Relaxed point defects in TeSSeCdHg2 (Cc)

Each is one defect in a periodic cell, named by the atoms that it adds and removes. Nearby atoms may have rearranged, and its site needn't be the most stable one. Unless it was free, the lattice is the bulk crystal's, which may come from another functional.

One S vacancy (Cd8Hg16S7Se8Te8, charge +2), relaxed in r2SCAN+rVV10:
47
Lattice="-6.2905 6.5459 7.1254 -6.2905 -6.5459 7.1254 8.8303 6.5459 7.1169" pbc="T T T"
Te -1.322 -1.12 3.64
Hg -2.542 1.307 4.336
Hg 1.3 3.011 4.315
Se 1.163 3.263 7.015
Te -2.519 1.022 7.118
Se -6.26 3.077 7.131
S -2.545 5.52 7.142
Hg -3.949 -1.255 7.901
Hg -3.68 3.388 7.889
Cd 0.132 1.058 8.013
Hg -0.138 5.363 8.017
Hg -6.951 5.328 8.136
Hg 3.375 2.93 8.311
S 0.078 1.138 10.585
Se -3.807 3.445 10.602
S -3.821 7.503 10.634
Se -7.521 -3.131 10.69
Te -3.781 -1.134 10.708
S -7.521 0.995 10.717
Se 3.806 3.388 10.803
Te 0.001 5.414 10.761
S 3.799 7.628 10.807
Cd -1.04 -1.035 10.87
Hg -5.033 1.284 11.324
Hg -1.405 7.76 11.331
Hg 2.516 1.121 11.44
Hg -1.35 3.06 11.444
Hg -8.759 3.004 11.569
Hg 2.563 9.768 11.611
Cd 2.624 5.575 11.703
Cd -8.672 -1.01 11.753
Cd -4.97 5.523 11.762
Te -5.024 1.025 14.138
Te 2.514 1.21 14.221
Se -8.82 3.202 14.241
Se -1.256 3.168 14.159
S 2.468 5.507 14.241
Te -1.186 7.769 14.152
S -5.003 5.508 14.283
Hg -6.257 3.384 14.945
Hg -2.496 5.409 14.875
Cd -9.952 1.04 15.21
Hg 1.192 3.506 15.156
Cd 1.371 7.518 15.318
Cd -2.733 1.572 15.541
Se -6.194 3.239 17.688
Te -2.418 5.422 17.717

One S vacancy (Cd8Hg16S7Se8Te8, charge -2), relaxed in r2SCAN+rVV10:
47
Lattice="-6.2905 6.5459 7.1254 -6.2905 -6.5459 7.1254 8.8303 6.5459 7.1169" pbc="T T T"
Te -1.194 -1.171 3.298
Hg -2.469 1.033 4.353
Hg 1.188 3.006 4.548
Hg 4.442 4.132 6.73
S -2.505 5.425 7.134
Te -6.313 -5.63 7.181
Te -2.464 1.154 7.175
Se 1.492 3.116 7.182
Hg -3.806 -1.23 7.819
Hg 6.08 6.337 7.778
Hg -3.989 3.402 7.921
Hg -0.036 5.126 7.86
Cd 0.205 1.043 8.192
Cd -3.643 7.477 8.161
Se 3.815 3.394 10.401
Te -3.777 -1.212 10.642
Se 0.087 9.712 10.593
Se -7.566 -3.222 10.678
S -7.553 1.021 10.69
Se -3.728 3.346 10.682
Te 0.046 5.343 10.692
S -3.754 7.539 10.715
S 0.111 0.956 10.762
S 3.772 7.629 10.908
Cd -1.053 -1.166 11.444
Hg -5.075 1.182 11.372
Hg -8.865 3.187 11.451
Hg 2.761 1.316 11.553
Hg -1.204 2.988 11.605
Hg -1.294 7.622 11.64
Cd -8.702 -1.032 11.686
Cd 2.734 5.41 11.676
Cd -4.966 5.49 11.682
Hg 2.524 9.677 11.898
Te -4.955 0.976 14.226
Se -8.831 3.091 14.19
S -5.086 5.477 14.243
S 2.527 5.523 14.238
Se -1.232 3.218 14.294
Te -1.327 7.814 14.405
Se 2.285 10.009 14.478
Hg -2.556 5.398 14.937
Hg -6.267 3.332 15.012
Hg 1.423 3.362 15.059
Cd 1.387 7.612 15.2
Cd -2.473 1.192 15.51
Te -2.518 5.358 17.809

One S vacancy (Cd8Hg16S7Se8Te8, charge -1, atomic moments summing to 0.6 μB), relaxed in r2SCAN+rVV10:
47
Lattice="-6.2905 6.5459 7.1254 -6.2905 -6.5459 7.1254 8.8303 6.5459 7.1169" pbc="T T T"
Te -1.245 -1.166 3.299
Hg -2.435 1.063 4.411
Hg 1.176 3.022 4.462
S -6.231 -0.994 7.144
Se 1.425 3.198 7.134
Hg 4.164 4.062 7.102
S -2.537 5.464 7.108
Te -2.45 1.225 7.206
Hg 6.287 5.886 7.673
Hg -3.715 -1.187 7.883
Hg -4.03 3.466 7.926
Hg -0.084 5.253 7.861
Cd 0.244 1.05 8.184
Se 3.803 3.385 10.414
Se -7.578 -3.206 10.649
Te -3.729 -1.183 10.727
S -7.539 1.048 10.68
Se -3.762 3.347 10.661
Te 0.061 5.35 10.689
S -3.77 7.548 10.696
Se 0.066 9.751 10.673
S 0.072 0.952 10.752
S 3.837 7.563 10.814
Hg -5.091 1.19 11.446
Hg 2.648 1.313 11.495
Hg -8.889 3.168 11.482
Cd -1.046 -1.162 11.595
Hg -1.235 3.014 11.553
Hg -1.307 7.61 11.61
Cd -8.686 -1.006 11.658
Cd 2.742 5.412 11.7
Cd -4.964 5.497 11.652
Hg 2.6 9.604 11.773
Se -8.822 3.107 14.209
Se -1.198 3.194 14.248
S -5.104 5.479 14.216
Te 2.442 0.935 14.263
Te -4.88 1.022 14.277
Te -1.312 7.77 14.375
Se 2.264 10.012 14.359
Hg 1.431 3.42 15.028
Hg -2.604 5.349 14.971
Hg -6.262 3.341 15.089
Cd 1.407 7.633 15.196
Cd -9.986 0.955 15.269
Cd -2.271 1.082 15.415
Te -2.515 5.38 17.803

One Se vacancy (Cd8Hg16S8Se7Te8, charge +2), relaxed in r2SCAN+rVV10:
47
Lattice="-6.2905 6.5459 7.1254 -6.2905 -6.5459 7.1254 8.8303 6.5459 7.1169" pbc="T T T"
Te -1.194 -1.183 3.574
Hg -2.545 1.096 4.29
Hg 1.218 3.111 4.537
Te -2.517 1.23 7.087
S -2.504 5.545 7.13
S 5.064 5.509 7.097
S -6.244 -0.962 7.159
Se 1.243 3.214 7.178
Hg -3.708 -1.134 7.835
Hg 3.8 3.399 7.89
Hg -3.872 3.545 7.882
Hg 7.492 5.296 7.93
Hg -0.036 5.448 7.896
Cd 0.095 0.987 8.043
Hg -6.94 -3.069 8.252
Cd 3.593 7.059 8.341
Te -3.756 -1.192 10.646
S 0.056 0.968 10.618
Se -3.845 3.363 10.603
Se 3.792 3.374 10.602
S -3.865 7.629 10.638
S -7.55 1.064 10.718
Te 0.031 5.423 10.73
Se -7.598 -3.196 10.75
Hg -1.305 3.015 10.847
S 3.781 7.54 10.756
Hg -5.055 1.12 11.339
Hg -1.44 7.727 11.297
Hg 2.539 1.213 11.377
Hg -8.855 3.093 11.546
Hg 2.413 9.562 11.478
Cd -8.641 -0.966 11.719
Cd -1.167 -0.988 11.685
Cd -4.844 5.56 11.681
Cd 2.674 5.457 11.757
Te -1.12 7.695 14.13
Te 2.473 1.096 14.176
Te -5.008 1.225 14.163
Se -8.847 3.168 14.218
S -5.077 5.463 14.211
Se 2.48 9.722 14.17
Cd -10.001 1.009 15.213
Hg -6.383 3.451 15.166
Hg -2.857 5.935 15.247
Cd 1.446 7.593 15.331
Se -6.356 3.361 17.812
Te -2.47 5.329 17.869

One Se vacancy (Cd8Hg16S8Se7Te8, charge -2), relaxed in r2SCAN+rVV10:
47
Lattice="-6.2905 6.5459 7.1254 -6.2905 -6.5459 7.1254 8.8303 6.5459 7.1169" pbc="T T T"
Te -1.186 -1.095 3.51
Hg -2.594 1.247 4.265
Hg 1.202 3.073 4.372
S 5.13 5.447 7.03
Te -2.385 1.114 7.078
Se 1.182 3.206 7.088
S -2.62 5.577 7.173
Hg -3.898 -1.14 7.819
Hg 7.671 5.504 7.767
Hg 3.706 3.502 7.961
Cd 0.353 0.866 8.087
Hg -3.737 3.395 8.064
Hg -0.22 5.245 8.182
S 3.788 7.628 10.46
Se -7.586 -3.129 10.59
S -7.589 1.024 10.631
S -0.054 1.121 10.579
Te -3.766 -1.131 10.652
Se -3.636 3.309 10.73
Se 3.761 3.421 10.656
S -3.752 7.586 10.666
Te -0.167 5.01 10.943
Hg -1.148 7.583 11.334
Hg -5.121 1.249 11.398
Hg 2.322 1.263 11.441
Hg 2.546 9.7 11.422
Hg -8.815 3.128 11.474
Cd -1.059 -0.974 11.585
Cd 2.539 5.637 11.556
Cd -4.815 5.471 11.679
Cd -8.703 -1.029 11.751
Hg -1.597 2.485 12.846
S 2.518 5.573 14.132
Se -8.79 3.227 14.2
S -4.674 5.412 14.248
Te -1.26 7.776 14.177
Se 2.584 9.783 14.158
Te -5.167 0.977 14.255
Te 2.355 1.506 14.265
Hg 0.554 3.766 14.896
Cd -2.431 0.936 14.99
Hg -6.184 3.512 14.973
Hg -1.828 5.081 14.99
Cd -10.063 1.124 15.24
Cd 1.386 7.625 15.164
Se -6.298 3.326 17.704
Te -2.494 5.534 17.788

One Se vacancy (Cd8Hg16S8Se7Te8, charge -1, atomic moments summing to 0.6 μB), relaxed in r2SCAN+rVV10:
47
Lattice="-6.2905 6.5459 7.1254 -6.2905 -6.5459 7.1254 8.8303 6.5459 7.1169" pbc="T T T"
Te -1.172 -1.103 3.511
Hg -2.593 1.217 4.275
Hg 1.221 3.08 4.344
S 5.113 5.473 7.03
Te -2.431 1.078 7.089
Se -6.212 3.226 7.071
Se 1.178 3.192 7.062
S -2.593 5.565 7.159
Hg -3.938 -1.2 7.826
Hg 7.64 5.462 7.777
Hg 3.706 3.47 7.945
Cd 0.277 0.913 8.14
Hg -3.685 3.39 8.082
Hg -0.169 5.271 8.109
S 3.791 7.603 10.478
Se -7.616 -3.149 10.555
Te -3.77 -1.123 10.649
S -7.582 1.028 10.634
Se 3.763 3.4 10.636
S -0.105 1.189 10.657
S -3.767 7.574 10.656
Se -3.607 3.306 10.794
Te -0.163 5.046 10.885
Hg -1.175 7.602 11.285
Hg -5.13 1.245 11.401
Hg 2.321 1.24 11.368
Hg -8.818 3.135 11.468
Hg 2.545 9.651 11.459
Cd -1.061 -0.964 11.585
Cd 2.536 5.606 11.556
Cd -8.689 -1.026 11.736
Cd -4.818 5.476 11.719
Hg -1.55 2.815 12.851
S 2.456 5.508 14.14
Te -1.219 7.74 14.146
Te 2.379 1.432 14.209
Se -8.79 3.213 14.195
Te -5.115 1.046 14.261
S -4.72 5.468 14.289
Hg 0.602 3.662 14.927
Cd -2.4 0.974 15.002
Hg -6.205 3.548 14.999
Hg -1.897 5.093 14.99
Cd -10.052 1.105 15.231
Cd 1.416 7.611 15.173
Se -6.288 3.341 17.727
Te -2.488 5.477 17.77

One Te vacancy (Cd8Hg16S8Se8Te7, charge +2), relaxed in r2SCAN+rVV10:
47
Lattice="-6.2905 6.5459 7.1254 -6.2905 -6.5459 7.1254 8.8303 6.5459 7.1169" pbc="T T T"
Te -1.215 -1.03 3.537
Hg -2.665 1.257 4.266
Hg 1.318 3.156 4.407
S -6.262 -1.061 7.118
Te -2.532 1.138 7.061
Se 1.221 3.143 7.088
S -2.523 5.491 7.101
S 5.007 5.529 7.114
Hg -0.018 5.341 7.829
Hg -3.794 -1.183 7.918
Hg 3.712 3.44 7.94
Cd 0.06 0.981 8.1
Hg -3.732 3.445 8.053
Cd -3.124 7.57 8.309
Se -7.527 -3.197 10.644
S -7.554 1.031 10.637
Te 0.002 5.449 10.643
Te -3.723 -1.091 10.685
S -0.019 1.043 10.675
Se -3.793 3.348 10.693
Se 3.817 3.417 10.679
S -3.81 7.587 10.688
S 3.727 7.584 10.711
Hg 2.46 1.243 10.914
Hg -5.124 1.187 11.431
Hg 2.369 9.617 11.423
Hg -8.733 3.115 11.455
Hg -1.254 3.142 11.471
Hg -1.344 7.733 11.528
Cd -8.628 -1.008 11.687
Cd -1.089 -1.028 11.698
Cd -4.864 5.514 11.714
Cd 2.594 5.531 11.695
Se 2.608 9.707 14.142
Te -4.998 1.137 14.224
Se -1.302 3.135 14.202
Se -8.856 3.193 14.155
S -5.024 5.514 14.251
Te -1.223 7.657 14.297
Hg -6.31 3.46 15.018
Hg -2.586 5.33 15.077
Hg 0.932 11.366 15.144
Hg 0.936 3.896 15.22
Cd 1.463 7.575 15.207
Cd -2.407 0.999 15.323
Se -6.388 3.345 17.732
Te -2.49 5.396 17.91

One Te vacancy (Cd8Hg16S8Se8Te7, charge -2), relaxed in r2SCAN+rVV10:
47
Lattice="-6.2905 6.5459 7.1254 -6.2905 -6.5459 7.1254 8.8303 6.5459 7.1169" pbc="T T T"
Te -1.208 -1.132 3.214
Hg -2.478 1.147 4.205
Hg 1.041 3.166 4.396
Te -2.405 1.128 7.049
S -2.582 5.451 7.03
Se 1.267 3.149 7.088
S 5.038 5.497 7.182
Hg 7.913 5.845 7.338
Hg -3.889 -1.134 7.818
Hg -3.891 3.345 7.921
Hg -0.097 5.274 7.872
Hg 3.819 3.49 8.123
Cd -3.282 7.539 8.227
Cd 0.175 1.022 8.266
Se -7.616 -3.198 10.362
Te -3.749 -1.154 10.648
Se -3.801 3.377 10.646
S 3.804 7.568 10.635
S -7.592 1.026 10.672
Te -0.014 5.394 10.694
S -3.844 7.614 10.666
S 0.044 1.047 10.806
Se 3.599 3.137 10.801
Hg -8.915 3.183 11.278
Hg -5.106 1.184 11.421
Cd -8.787 -1.087 11.524
Hg -1.307 7.782 11.45
Hg 2.721 9.691 11.549
Cd 2.71 5.5 11.643
Hg -1.313 3.043 11.662
Cd -5.01 5.528 11.674
Cd -1.125 -1.004 11.767
Hg 2.255 1.222 12.598
Se -8.895 3.186 14.118
Te -5.102 1.131 14.247
S -5.084 5.513 14.239
S 2.527 5.562 14.18
Se 2.449 9.72 14.222
Se -1.266 3.214 14.329
Te -1.281 7.675 14.259
Hg 1.661 3.046 14.556
Hg -6.397 3.486 15.125
Hg -2.606 5.34 15.129
Cd -2.416 1.007 15.189
Cd 1.401 7.544 15.235
Se -6.248 3.388 17.815
Te -2.685 5.695 17.94

One Te vacancy (Cd8Hg16S8Se8Te7, charge -1, atomic moments summing to 0.6 μB), relaxed in r2SCAN+rVV10:
47
Lattice="-6.2905 6.5459 7.1254 -6.2905 -6.5459 7.1254 8.8303 6.5459 7.1169" pbc="T T T"
Te -1.214 -1.101 3.27
Hg -2.496 1.189 4.246
Hg 1.076 3.157 4.396
S -2.553 5.456 7.01
Te -2.413 1.129 7.068
Se 1.28 3.153 7.091
S 5.038 5.504 7.167
Hg 7.756 5.835 7.493
Hg -3.876 -1.159 7.808
Hg -3.882 3.373 7.903
Hg -0.083 5.285 7.879
Hg 3.815 3.464 8.133
Cd 0.189 1.022 8.27
Se -7.599 -3.206 10.36
Te -3.759 -1.152 10.634
S -7.571 1.029 10.629
Se -3.805 3.377 10.627
S -3.825 7.616 10.642
Te -0.002 5.398 10.695
S 3.803 7.572 10.659
S 0.058 1.043 10.813
Se 3.592 3.106 10.826
Hg -8.922 3.148 11.251
Hg -5.103 1.187 11.414
Hg -1.311 7.776 11.449
Cd -8.765 -1.07 11.51
Hg 2.703 9.704 11.515
Hg -1.317 3.047 11.59
Cd 2.721 5.481 11.628
Cd -1.143 -1.006 11.729
Cd -4.964 5.534 11.669
Hg 2.226 1.168 12.661
Se -8.857 3.194 14.079
Te -5.076 1.125 14.232
S -5.066 5.517 14.233
S 2.519 5.463 14.174
Se 2.447 9.788 14.202
Se -1.304 3.22 14.301
Te -1.247 7.681 14.26
Hg 1.466 3.043 14.599
Hg -6.367 3.473 15.125
Cd -2.415 1.005 15.221
Hg -2.613 5.39 15.153
Cd 1.446 7.534 15.189
Cd -9.511 1.006 15.336
Se -6.25 3.383 17.811
Te -2.681 5.716 17.983

One Hg vacancy (Cd8Hg15S8Se8Te8, charge -2), relaxed in r2SCAN+rVV10:
47
Lattice="-6.2905 6.5459 7.1254 -6.2905 -6.5459 7.1254 8.8303 6.5459 7.1169" pbc="T T T"
Te -1.287 -1.141 3.535
Hg 1.351 3.28 4.374
Hg -2.506 1.218 4.566
Se 1.194 3.146 7.082
Se -6.259 3.179 7.114
S -2.529 5.531 7.1
S 5.006 5.498 7.09
Se -2.713 -3.092 7.202
S -6.17 -1.003 7.216
Te -2.746 0.755 7.268
Hg 7.518 5.333 7.836
Hg -3.57 3.314 7.866
Hg -0.04 5.377 7.861
Cd -0.061 0.989 8.049
Hg 3.714 3.451 8.011
Te -3.701 -1.175 10.25
S -0.017 1.011 10.649
Se -3.82 3.358 10.627
S -3.794 7.602 10.64
Se -7.56 -3.22 10.669
S -7.529 1.042 10.683
Se 3.823 3.387 10.694
Te 0.06 5.406 10.686
S 3.822 7.563 10.711
Hg -4.946 1.001 11.355
Hg 2.446 1.238 11.428
Hg -1.324 7.764 11.373
Hg -1.312 3.073 11.482
Hg 2.5 9.6 11.538
Cd -1.274 -1.028 11.648
Cd -8.654 -1.026 11.654
Hg -8.727 3.046 11.749
Cd -4.921 5.548 11.651
Cd 2.695 5.537 11.823
Te -4.978 1.156 14.188
Te 2.532 1.157 14.248
Se -1.257 3.168 14.214
S -5.062 5.509 14.215
Te -1.245 7.699 14.213
Hg -6.466 3.432 14.957
Hg 1.296 3.589 15.038
Hg -2.592 5.347 14.975
Cd -9.875 1.118 15.19
Cd 1.419 7.53 15.221
Cd -2.357 1.006 15.298
Se -6.285 3.388 17.735
Te -2.502 5.418 17.799

One Cd vacancy (Cd7Hg16S8Se8Te8, charge -2), relaxed in r2SCAN+rVV10:
47
Lattice="-6.2905 6.5459 7.1254 -6.2905 -6.5459 7.1254 8.8303 6.5459 7.1169" pbc="T T T"
Te -1.253 -1.179 3.519
Hg -2.506 1.193 4.338
Hg 1.275 2.991 4.416
S -6.281 -1.055 7.118
Se 1.259 3.214 7.134
S 5.071 5.507 7.106
S -2.596 5.732 7.102
Te -5.864 -5.425 7.23
Te -2.537 1.134 7.161
Hg -3.737 -1.348 7.779
Hg -3.725 3.633 7.847
Hg -0.208 5.361 7.773
Hg 7.592 5.539 7.766
Hg 3.814 3.424 7.999
Cd 0.138 1.019 8.125
S -3.881 7.547 10.548
Se -7.552 -3.171 10.618
Se -3.815 3.391 10.614
Te 0.032 5.46 10.632
Te -3.783 -1.163 10.65
S -0.008 1.033 10.692
S -7.57 1.051 10.68
Se 3.777 3.332 10.682
S 3.812 7.586 10.682
Hg -1.509 7.746 11.297
Hg -5.077 1.195 11.429
Hg -1.292 3.141 11.47
Hg 2.495 9.646 11.527
Hg 2.404 1.202 11.635
Cd -8.66 -1.033 11.726
Cd -1.146 -1.049 11.665
Hg -8.813 3.116 11.727
Cd 2.67 5.527 11.682
Cd -4.897 5.58 11.715
Se -1.23 3.18 14.198
Te -1.193 7.675 14.167
Se 2.52 9.752 14.23
Te -4.996 1.14 14.251
Se -8.97 2.873 14.345
S -5.054 5.471 14.274
Hg 1.358 3.275 14.963
Hg -6.496 3.447 14.973
Hg -2.547 5.366 14.999
Cd -2.354 1.014 15.25
Cd 1.44 7.55 15.256
Se -6.314 3.331 17.747
Te -2.501 5.441 17.8

One interstitial S atom (Cd8Hg16S9Se8Te8, charge -2), loosely relaxed in r2SCAN+rVV10:
49
Lattice="-6.2905 6.5459 7.1254 -6.2905 -6.5459 7.1254 8.8303 6.5459 7.1169" pbc="T T T"
Te -1.455 -1.272 3.42
Hg 1.215 2.833 4.239
Hg -2.4 1.162 4.322
Se 1.115 3.188 6.979
Te -6.206 -5.361 7.093
Te -2.549 1.127 7.14
S -2.461 5.536 7.14
S 5.025 5.579 7.073
Se -6.15 3.224 7.23
Hg -3.683 -1.443 7.582
Hg 3.638 3.548 7.662
Hg 7.547 5.417 7.748
Hg 0.042 5.44 7.94
Cd 0.103 1.014 8.112
Hg -3.658 3.528 8.153
Se 3.411 3.391 10.376
Te -3.718 -1.334 10.521
Se -7.611 -3.107 10.639
S -7.479 1.116 10.567
S -0.084 1.091 10.659
Te -0.02 5.553 10.724
S 3.892 7.579 10.691
Se -3.806 3.333 10.799
S -4.204 7.136 10.818
Hg -9.256 2.943 11.095
Hg -4.944 0.965 11.246
Se 0.62 10.111 11.218
Hg 2.364 1.158 11.434
Hg -1.246 3.201 11.527
Cd -1.081 -1.051 11.625
Hg -1.353 7.97 11.553
Cd -8.505 -0.865 11.746
Cd 2.639 5.585 11.656
Hg 3.165 9.797 11.693
Cd -5.314 5.229 11.924
Se -8.891 3.032 13.644
Te -5 1.208 14.149
Se -1.274 3.206 14.241
S 2.561 5.506 14.194
Te -1.26 7.694 14.262
S -5.193 5.342 14.454
Hg -2.684 5.353 14.91
Hg 1.259 3.47 15.059
Cd 1.465 7.565 15.158
Cd -2.428 1.035 15.271
Cd -9.835 1.041 15.37
Hg -6.183 3.261 15.671
S -8.387 2.639 16.697
Te -2.256 5.629 17.725

One interstitial S atom (Cd8Hg16S9Se8Te8, charge -1, atomic moments summing to 0.7 μB), loosely relaxed in r2SCAN+rVV10:
49
Lattice="-6.2905 6.5459 7.1254 -6.2905 -6.5459 7.1254 8.8303 6.5459 7.1169" pbc="T T T"
Te -1.17 -1.158 3.405
Hg -2.421 1.148 4.25
Hg 1.248 3.016 4.337
Se -3.522 -3.407 6.628
Se 1.102 3.19 7.041
Te -2.421 1.202 7.081
S -2.5 5.484 7.121
S 4.906 5.456 7.092
Se -6.2 3.159 7.252
Hg -3.902 -1.031 7.631
Hg 7.36 5.255 7.632
Hg 3.588 3.368 7.919
Hg -0.029 5.423 7.954
Hg -3.684 3.473 8.145
Cd 0.17 1.008 8.209
Cd -3.718 7.35 8.31
Te -3.658 -1.287 10.495
Se -7.562 -3.137 10.631
Se 3.756 3.399 10.55
S -7.479 1.018 10.662
S 0.015 1.075 10.739
Te -0.036 5.507 10.728
S 3.893 7.512 10.709
Se -3.791 3.281 10.783
S -3.944 7.363 10.888
Se 0.425 10.022 11.004
Hg -1.342 8.002 11.16
Hg -4.957 0.93 11.355
Hg -8.682 3.109 11.439
Hg 2.501 1.294 11.49
Hg -1.248 3.144 11.561
Cd -8.644 -0.972 11.705
Cd -1.079 -1.027 11.679
Cd 2.626 5.507 11.664
Hg 2.95 9.622 11.722
Cd -5.006 5.347 11.9
Te -1.274 7.739 14.067
Te -4.955 1.126 14.183
S 2.377 5.589 14.206
Te 2.479 1.021 14.284
Se -1.246 3.154 14.261
S -4.987 5.474 14.412
Hg 1.312 3.443 15.037
Hg -2.405 5.409 15.007
Cd 1.264 7.612 15.242
Cd -2.373 0.99 15.285
Hg -6.075 3.437 15.334
S -8.34 2.707 16.01
Te -2.422 5.505 17.815

One interstitial Se atom (Cd8Hg16S8Se9Te8, charge -2), loosely relaxed in r2SCAN+rVV10:
49
Lattice="-6.2905 6.5459 7.1254 -6.2905 -6.5459 7.1254 8.8303 6.5459 7.1169" pbc="T T T"
Te -1.42 -1.396 3.418
Hg -2.339 1.085 4.218
Hg 1.334 2.722 4.532
Se 0.885 3.439 7.049
Te -2.521 1.016 7.051
S -2.569 5.491 7.094
S 4.947 5.498 7.097
Se -6.098 3.124 7.202
Hg -3.695 -1.495 7.51
Hg 3.378 3.587 7.705
Cd 0.141 1.1 8.017
Hg -3.571 3.397 8.145
Hg -0.329 6.067 8.207
Cd -3.861 7.478 8.164
Se 3.453 3.276 10.405
Te -3.685 -1.517 10.452
Se -7.498 -3.206 10.628
S -7.384 1.021 10.618
S -0.075 1.067 10.566
S -4.147 7.148 10.726
S 3.917 7.449 10.672
Se -3.755 3.174 10.76
Te -0.058 5.626 10.901
Hg -9.195 2.805 11.082
Hg 2.385 0.989 11.343
Hg -4.836 0.76 11.362
Hg -1.168 3.179 11.44
Cd 2.63 5.451 11.632
Cd -8.452 -0.987 11.703
Cd -1.209 -0.943 11.668
Hg 3.284 9.646 11.694
Cd -5.196 5.167 11.757
Hg -0.882 8.428 11.798
Se -9.095 2.863 13.667
Te 2.381 1.05 14.132
Te -4.976 1.361 14.127
Se -1.262 3.14 14.184
S 2.547 5.45 14.184
S -5.06 5.489 14.303
Te -1.234 7.826 14.405
Hg -2.518 5.36 14.787
Hg 1.17 11.747 14.837
Hg 1.248 3.444 15.078
Cd 1.515 7.502 15.215
Cd -2.447 1 15.255
Hg -6.184 3.695 15.638
Se -8.092 2.299 16.577
Te -2.184 5.503 17.658
Se -5.51 3.957 18.354

One interstitial Hg atom (Cd8Hg17S8Se8Te8, charge +2), relaxed in r2SCAN+rVV10:
49
Lattice="-6.2905 6.5459 7.1254 -6.2905 -6.5459 7.1254 8.8303 6.5459 7.1169" pbc="T T T"
Te -1.2 -1.151 3.568
Hg -2.567 1.128 4.329
Hg 1.143 3.103 4.376
Se -2.823 -3.392 6.92
Te -2.557 1.092 7.122
Se 1.14 3.177 7.093
S -2.685 5.474 7.127
S 4.958 5.457 7.18
Hg -4.036 -1.14 7.849
Hg 7.404 5.318 7.89
Hg -3.886 3.374 8.017
Hg 3.574 3.503 8.058
Hg -0.417 5.047 8.078
Cd 0.024 1.025 8.199
S -3.734 7.696 10.621
Se -7.647 -3.203 10.705
Te -3.722 -1.212 10.653
S -7.508 0.922 10.7
S -0.053 1.005 10.715
Se -3.82 3.326 10.7
Se 3.771 3.339 10.718
S 3.797 7.471 10.694
Te -0.009 5.408 10.773
Se 0.13 9.894 10.882
Hg -8.759 3.012 11.195
Hg -5.033 1.093 11.429
Hg 2.387 1.224 11.455
Hg -1.304 3.06 11.547
Cd -4.818 5.625 11.522
Hg -1.344 7.708 11.574
Cd -8.754 -1.036 11.722
Cd 2.642 5.484 11.739
Hg 2.932 9.594 11.651
Cd -1.133 -1.021 11.795
S -4.812 5.837 14.098
Te 2.401 1.09 14.231
Se -1.345 3.122 14.237
Se 2.455 9.714 14.243
Te -5.095 0.854 14.277
Hg -5.081 3.489 14.291
S 2.37 5.449 14.253
Te -1.223 7.839 14.324
Hg -2.267 5.427 15.03
Cd -10.12 0.97 15.216
Hg 1.164 3.389 15.155
Cd -2.419 0.961 15.287
Cd 1.402 7.532 15.277
Hg -7.545 3.309 15.95
Te -2.539 5.464 17.797

One interstitial Cd atom (Cd9Hg16S8Se8Te8, charge +2), loosely relaxed in r2SCAN+rVV10:
49
Lattice="-6.2905 6.5459 7.1254 -6.2905 -6.5459 7.1254 8.8303 6.5459 7.1169" pbc="T T T"
Te -1.239 -1.135 3.588
Hg -2.628 1.167 4.298
Hg 1.074 3.124 4.463
Te -2.499 1.15 7.097
Se 1.229 3.157 7.103
S -2.601 5.424 7.071
S 5.004 5.523 7.135
Hg -3.901 -1.11 7.794
Hg -0.182 5.273 7.794
Hg -3.922 3.386 7.911
Hg 7.444 5.422 7.912
Hg 3.724 3.508 7.951
Cd 0.109 1.013 8.154
Cd -2.471 -3.267 9.754
Se -7.648 -3.204 10.623
Se 3.688 3.344 10.645
Se -3.738 3.448 10.607
Te 0.047 5.338 10.592
S -3.727 7.657 10.617
Te -3.892 -0.996 10.747
S -7.584 0.991 10.681
S -0.044 1.023 10.672
S 3.746 7.535 10.665
Hg -8.908 3.069 11.191
Hg 2.403 1.157 11.416
Hg -5.264 1.583 11.522
Hg -1.252 3.073 11.56
Hg -1.089 7.615 11.58
Cd -8.751 -1.048 11.67
Cd -1.15 -0.974 11.742
Cd 2.631 5.517 11.705
Cd -4.874 5.576 11.659
Hg 2.816 9.632 11.681
Te -5.045 1.036 14.23
Te 2.492 1.143 14.196
Se -8.828 3.181 14.179
Se -1.296 3.161 14.214
S 2.481 5.487 14.231
S -5.04 5.575 14.191
Te -1.281 7.698 14.31
Se 2.392 9.736 14.265
Hg -6.134 3.45 14.949
Hg -2.59 5.32 14.92
Cd -10.014 0.914 15.12
Hg 1.214 3.447 15.061
Cd 1.371 7.509 15.247
Cd -2.408 1.02 15.252
Te -2.532 5.428 17.727
Se -6.243 3.402 17.779

S in place of one Hg atom (Cd8Hg15S9Se8Te8, charge +2), relaxed in r2SCAN+rVV10:
48
Lattice="-6.2905 6.5459 7.1254 -6.2905 -6.5459 7.1254 8.8303 6.5459 7.1169" pbc="T T T"
Te -1.153 -1.143 3.512
Se -1.399 3.265 3.628
Hg 1.136 3.015 4.265
Hg -2.65 1.027 4.372
Se 1.148 3.128 6.979
S 5.026 5.465 7.064
S -2.547 5.572 7.143
Te -2.671 0.825 7.309
Hg 7.507 5.411 7.786
Hg -0.108 5.233 7.945
S -3.529 -1.479 7.965
Hg 3.609 3.501 7.987
Cd 0.127 0.948 8.11
Hg -4.095 3.787 8.055
Cd 3.895 7.467 8.146
Te -3.776 -1.11 10.54
S 0.038 0.997 10.639
Se -3.609 3.382 10.623
S -3.74 7.617 10.605
Se 3.627 3.433 10.68
Te 0.044 5.423 10.697
S 3.757 7.528 10.688
S -7.628 1.039 10.758
Hg -8.969 3.155 11.101
Hg -5.18 1.434 11.279
Hg -1.303 7.746 11.41
Hg 2.496 1.143 11.462
Hg 2.586 9.647 11.485
Hg -1.059 3.05 11.637
Cd -4.783 5.532 11.638
Cd -8.724 -1.058 11.734
Cd -1.068 -1.038 11.657
Cd 2.609 5.596 11.891
Te -4.998 0.947 14.081
S -4.944 5.546 14.167
Te -1.274 7.811 14.205
Se 2.447 9.695 14.188
Te 2.522 1.244 14.254
Se -1.33 3.123 14.262
Se -8.54 3.423 14.362
S 2.413 5.575 14.376
Hg -2.443 5.421 14.904
Hg 1.154 3.561 15.137
Cd -9.949 1.151 15.187
Hg -5.738 3.388 15.159
Cd 1.289 7.571 15.321
Se -6.245 3.337 17.745
Te -2.465 5.421 17.731
